Relaxed structures from a DFT study of the etch step (*O)2Si(OH)2 + HF(g) → (*O)SiF(OH)2 + *OH (HF breaking the Si-O back bond, with a neighbouring group of the surface as the proton's relay) on α-quartz SiO2(0001) with 9.7 geminal silanols per nm²

They can include metastable forms and reference structures, such as a clean host or a free molecule. Learned potentials proposed many of the starting structures, and made any amorphous part.

A slab (FH29O84Si35), relaxed in r2SCAN+rVV10 with the first 56 atoms held:
149
Lattice="12.8783 0 0 -6.4392 11.153 0 0 0 25" pbc="T T F"
O 4.898 0.035 6
H 0.004 0.703 6.009
O 0.299 1.628 6
H 8.283 2.296 6.009
O 8.578 3.222 6
H 3.683 3.89 6.009
O 3.978 4.815 6
H -0.916 5.483 6.009
O -0.621 6.408 6
H 7.363 7.076 6.009
O 7.658 8.001 6
H 2.764 8.669 6.009
O 3.058 9.595 6
H -1.836 10.263 6.009
H 6.634 0.006 6.192
H 2.035 1.599 6.192
H 10.314 3.192 6.192
H 5.714 4.786 6.192
H 1.115 6.379 6.192
H -3.484 7.972 6.192
H 4.794 9.565 6.192
O 7.541 0.274 6.441
O 2.942 1.867 6.441
O -1.658 3.46 6.441
O 6.621 5.054 6.441
O 2.022 6.647 6.441
O -2.578 8.24 6.441
O 5.701 9.833 6.441
Si 4.106 0.968 7.098
Si -0.493 2.562 7.098
Si 7.786 4.155 7.098
Si 3.186 5.748 7.098
Si -1.413 7.342 7.098
Si 6.866 8.935 7.098
Si 2.267 10.528 7.098
O 9.677 0.514 7.697
O 5.077 2.107 7.697
O 0.478 3.7 7.697
O 8.757 5.293 7.697
O 4.157 6.887 7.697
O -0.442 8.48 7.697
O -5.042 10.073 7.697
O -0.869 1.538 8.291
O 7.41 3.131 8.291
O 2.81 4.724 8.291
O -1.789 6.317 8.291
O 6.49 7.911 8.291
O 1.891 9.504 8.291
O -2.709 11.097 8.291
Si 10.744 0.739 8.89
Si 6.144 2.333 8.89
Si 1.545 3.926 8.89
Si -3.054 5.519 8.89
Si 5.224 7.113 8.89
Si 0.625 8.706 8.89
Si -3.974 10.299 8.89
O 6.622 0.91 9.475
O 2.041 2.526 9.527
O 10.3 4.104 9.489
O 5.702 5.699 9.495
O 1.119 7.296 9.492
O -3.482 8.887 9.484
O 4.784 10.47 9.476
O 10.048 1.575 10.084
O 5.478 3.164 10.103
O 0.853 4.77 10.082
O 9.146 6.377 10.097
O 4.484 7.932 10.062
O -0.065 9.54 10.092
O -4.657 11.141 10.085
Si 1.743 1.468 10.719
Si 9.999 3.067 10.69
Si 5.422 4.66 10.7
Si 0.84 6.258 10.697
Si -3.761 7.876 10.713
Si 4.425 9.425 10.656
Si -0.122 11.037 10.685
O 4.854 0.111 11.323
O 0.265 1.7 11.332
O 8.543 3.304 11.341
O 2.949 9.69 11.255
O 3.959 4.838 11.358
O -0.607 6.494 11.369
O 7.688 8.174 11.405
O 7.415 0.125 11.85
O -1.764 3.285 11.839
O 6.547 4.91 11.834
O 1.972 6.46 11.835
O -2.612 8.098 11.831
O 5.49 9.585 11.843
O 2.839 1.651 11.903
Si 2.319 10.607 12.429
Si 4.157 0.95 12.513
Si -0.449 2.603 12.462
Si 7.849 4.219 12.481
Si 3.261 5.752 12.494
Si -1.309 7.421 12.488
Si 6.858 9.04 12.494
O 9.824 0.564 12.906
O 0.585 3.731 12.97
O 8.911 5.308 13.017
O 4.336 6.821 13.022
O -0.253 8.512 13.038
O -5.134 10.3 12.977
O 5.187 2.056 13.088
O 1.976 9.723 13.74
H -5.555 10.81 13.681
O -2.628 11.113 13.74
O -0.849 1.724 13.763
O 7.408 3.337 13.757
O 2.809 4.868 13.777
O -1.752 6.554 13.778
O 6.485 8.138 13.783
Si 10.734 0.855 14.224
Si 6.199 2.42 14.301
Si 1.511 4.043 14.258
Si -3.033 5.703 14.281
Si 5.266 7.214 14.293
Si 0.772 8.791 14.267
O 1.533 7.485 14.851
O 4.954 10.714 14.904
O 7.008 1.174 14.952
O 2.148 2.73 14.978
O -2.337 4.458 15.047
O 6.055 5.985 14.995
H 1.083 6.652 15.102
H 4.535 9.859 15.107
H 8.889 1.594 15.234
O 9.842 1.799 15.223
H 10.155 3.565 15.157
H 5.661 5.12 15.216
O 8.983 6.703 15.249
Si -3.058 10.755 15.232
H 6.594 0.347 15.256
H -0.339 4.814 15.261
O 0.625 4.959 15.286
H 8.024 6.546 15.262
H 3.37 7.847 15.266
O 4.32 8.064 15.319
H 1.563 2.068 15.36
O 5.37 3.337 15.377
H -3.299 8.428 15.443
O -0.014 9.625 15.428
F -4.592 11.105 15.499
H 4.467 3.041 15.554
O -2.761 9.224 15.639
H -0.905 9.298 15.647
O 4.275 0.568 16.188
H 4.307 0.395 17.13
